Relaxed structures from a DFT study of CH2C(C)CH2 adsorbed on Ru(10-15)

They can include metastable forms and reference structures, such as a clean host or a free molecule. Learned potentials proposed many of the starting structures, and made any amorphous part.

A slab (C4H4Ru80), relaxed in rev-vdW-DF2 with the first 40 atoms held:
88
Lattice="12.5651 0 0 -1.1695 10.7792 0 0 0 22.5" pbc="T T F"
Ru 6.883 0.747 6
Ru 6.591 3.442 6
Ru 6.299 6.136 6
Ru 6.006 8.831 6
Ru 0.308 0.034 6.134
Ru 0.016 2.728 6.134
Ru -0.276 5.423 6.134
Ru -0.569 8.118 6.134
Ru 4.544 1.856 6.804
Ru 4.252 4.551 6.804
Ru 3.96 7.246 6.804
Ru 3.667 9.941 6.804
Ru 10.535 1.143 6.937
Ru 10.242 3.838 6.937
Ru 9.95 6.533 6.937
Ru 9.657 9.227 6.937
Ru 2.498 0.271 7.607
Ru 2.205 2.966 7.607
Ru 1.913 5.661 7.607
Ru 1.621 8.355 7.607
Ru 8.196 2.252 7.741
Ru 7.903 4.947 7.741
Ru 7.611 7.642 7.741
Ru 7.318 10.337 7.741
Ru 0.159 1.381 8.411
Ru -0.134 4.075 8.411
Ru -0.426 6.77 8.411
Ru -0.718 9.465 8.411
Ru 6.149 0.667 8.544
Ru 5.857 3.362 8.544
Ru 5.564 6.057 8.544
Ru 5.272 8.752 8.544
Ru 10.385 2.49 9.214
Ru 10.092 5.185 9.214
Ru 9.8 7.88 9.214
Ru 9.508 10.574 9.214
Ru 3.81 1.777 9.348
Ru 3.518 4.471 9.348
Ru 3.225 7.166 9.348
Ru 2.933 9.861 9.348
Ru 8.325 0.903 9.995
Ru 8.05 3.601 10.013
Ru 7.765 6.296 10.008
Ru 7.466 8.989 10.013
Ru 1.766 0.195 10.117
Ru 1.473 2.882 10.116
Ru 1.182 5.581 10.115
Ru 0.893 8.276 10.116
Ru 6.009 2.008 10.804
Ru 5.701 4.715 10.796
Ru 5.409 7.396 10.798
Ru 5.131 10.109 10.805
Ru 11.997 1.302 10.94
Ru 11.385 6.688 10.936
Ru 11.682 3.983 10.95
Ru 11.094 9.393 10.95
Ru 3.93 0.423 11.639
Ru 3.638 3.125 11.646
Ru 3.347 5.82 11.637
Ru 3.059 8.506 11.644
Ru 9.651 2.462 11.731
Ru 9.335 5.1 11.738
Ru 9.042 7.8 11.738
Ru 8.785 10.444 11.731
Ru 1.593 1.537 12.344
Ru 1.29 4.229 12.337
Ru 0.992 6.925 12.325
Ru 0.706 9.615 12.338
Ru 7.232 3.547 12.476
Ru 6.974 6.21 12.472
Ru 6.656 8.869 12.476
Ru 7.541 0.82 12.6
Ru 11.935 2.685 13.138
Ru 11.599 5.368 13.092
Ru 11.311 8.023 13.092
Ru 11.065 10.715 13.138
C 9.475 1.028 13.185
Ru 5.318 1.944 13.233
Ru 5.02 4.639 13.234
Ru 4.733 7.326 13.238
Ru 4.442 10.022 13.235
C 10.384 1.124 14.332
H 9.905 3.177 14.838
H 9.178 9.794 14.83
C 10.714 2.439 14.862
C 9.813 10.686 14.859
H 11.571 0.018 15.779
H 11.315 2.452 15.78

A slab (C4H4Ru80), relaxed in rev-vdW-DF2 with the first 40 atoms held:
88
Lattice="12.5651 0 0 -1.1695 10.7792 0 0 0 22.5" pbc="T T F"
Ru 6.883 0.747 6
Ru 6.591 3.442 6
Ru 6.299 6.136 6
Ru 6.006 8.831 6
Ru 0.308 0.034 6.134
Ru 0.016 2.728 6.134
Ru -0.276 5.423 6.134
Ru -0.569 8.118 6.134
Ru 4.544 1.856 6.804
Ru 4.252 4.551 6.804
Ru 3.96 7.246 6.804
Ru 3.667 9.941 6.804
Ru 10.535 1.143 6.937
Ru 10.242 3.838 6.937
Ru 9.95 6.533 6.937
Ru 9.657 9.227 6.937
Ru 2.498 0.271 7.607
Ru 2.205 2.966 7.607
Ru 1.913 5.661 7.607
Ru 1.621 8.355 7.607
Ru 8.196 2.252 7.741
Ru 7.903 4.947 7.741
Ru 7.611 7.642 7.741
Ru 7.318 10.337 7.741
Ru 0.159 1.381 8.411
Ru -0.134 4.075 8.411
Ru -0.426 6.77 8.411
Ru -0.718 9.465 8.411
Ru 6.149 0.667 8.544
Ru 5.857 3.362 8.544
Ru 5.564 6.057 8.544
Ru 5.272 8.752 8.544
Ru 10.385 2.49 9.214
Ru 10.092 5.185 9.214
Ru 9.8 7.88 9.214
Ru 9.508 10.574 9.214
Ru 3.81 1.777 9.348
Ru 3.518 4.471 9.348
Ru 3.225 7.166 9.348
Ru 2.933 9.861 9.348
Ru 8.33 0.892 10.013
Ru 8.035 3.61 10.013
Ru 7.755 6.295 10.01
Ru 7.462 8.988 10.01
Ru 1.767 0.19 10.118
Ru 1.474 2.885 10.121
Ru 1.182 5.584 10.118
Ru 0.896 8.275 10.123
Ru 6.022 2.018 10.817
Ru 5.694 4.716 10.776
Ru 5.422 7.406 10.803
Ru 5.11 10.089 10.779
Ru 11.385 6.684 10.945
Ru 11.09 9.387 10.945
Ru 11.966 1.305 10.954
Ru 11.674 3.986 10.954
Ru 3.936 0.416 11.64
Ru 3.633 3.129 11.65
Ru 9.631 2.407 11.694
Ru 9.342 5.137 11.703
Ru 3.346 5.812 11.656
Ru 9.041 7.796 11.73
Ru 3.061 8.518 11.654
Ru 8.764 10.46 11.702
Ru 1.578 1.527 12.332
Ru 1.285 4.234 12.331
Ru 0.978 6.91 12.334
Ru 0.677 9.629 12.334
Ru 6.975 6.203 12.467
Ru 6.682 8.913 12.469
Ru 7.601 0.852 12.598
Ru 7.315 3.498 12.598
Ru 11.604 5.338 13.131
Ru 11.305 8.043 13.088
Ru 11.016 10.747 13.131
Ru 5.272 1.937 13.236
Ru 11.872 2.65 13.171
Ru 5.051 4.626 13.229
Ru 4.743 7.331 13.23
Ru 4.467 10.041 13.231
C 8.707 2.31 13.545
C 9.937 2.445 14.312
H 10.285 0.316 14.538
H 9.823 4.6 14.543
C 10.787 1.296 14.665
C 10.522 3.748 14.665
H 11.33 1.386 15.613
H 11.076 3.774 15.611
